Relaxed crystal structures

ScTaN2 (R3m), relaxed in r2SCAN:
{"group": "R3m", "cell": {"a": 3.047, "c": 16.259}, "sites": [["Ta", "3a", 0, 0, 0], ["Sc", "3a", 0, 0, 0.1746], ["N", "3a", 0, 0, 0.7508], ["N", "3a", 0, 0, 0.5851]]}

Sc2NCl (R-3m), relaxed in r2SCAN:
{"group": "R-3m", "cell": {"a": 3.343, "c": 18.556}, "sites": [["N", "3a", 0, 0, 0], ["Cl", "3b", 0, 0, 0.5], ["Sc", "6c", 0, 0, 0.2749]]}

Sc2OS (R-3m), relaxed in r2SCAN:
{"group": "R-3m", "cell": {"a": 3.393, "c": 17.103}, "sites": [["O", "3a", 0, 0, 0], ["S", "3b", 0, 0, 0.5], ["Sc", "6c", 0, 0, 0.2664]]}
